Relaxed structures: Im-3m Ta(100) on F-43m BN(110)

5 cells of Ta(100) on 6 of BN(110), with [012] along [001]; the film is strained by +4.0% and −2.0% in the plane and −1.1% along its normal. The learned potential PET-MAD placed the film on the substrate, for up to three pairs of terminations. DFT then relaxed up to 6 Å on each side of the interface, with the rest of the substrate held and the rest of the film rigid, and the same atoms of each slab alone.

The strained slab of Im-3m Ta(100) alone (Ta35), relaxed in r2SCAN+rVV10:
35
Lattice="0 7.2211 0 -7.6592 0 0 0 0 23.04" pbc="T T F"
Ta -4.745 0.189 6.787
Ta -1.681 1.634 6.787
Ta -6.277 3.078 6.787
Ta -3.213 4.522 6.787
Ta -0.149 5.966 6.787
Ta -7.042 0.912 8.188
Ta -3.979 2.356 8.188
Ta -0.915 3.8 8.188
Ta -5.511 5.244 8.188
Ta -2.447 6.689 8.188
Ta -4.744 0.189 9.827
Ta -1.681 1.634 9.827
Ta -6.276 3.078 9.827
Ta -3.212 4.522 9.827
Ta -0.149 5.966 9.827
Ta -7.042 0.912 11.516
Ta -3.978 2.356 11.516
Ta -0.914 3.8 11.516
Ta -5.51 5.244 11.516
Ta -2.446 6.688 11.516
Ta -4.744 0.19 13.168
Ta -1.681 1.634 13.168
Ta -6.276 3.078 13.168
Ta -3.212 4.523 13.168
Ta -0.149 5.967 13.168
Ta -7.046 0.911 14.827
Ta -3.983 2.356 14.827
Ta -0.919 3.8 14.827
Ta -5.514 5.244 14.827
Ta -2.451 6.688 14.827
Ta -4.751 0.189 16.245
Ta -1.687 1.634 16.245
Ta -6.282 3.078 16.245
Ta -3.219 4.522 16.245
Ta -0.155 5.966 16.245
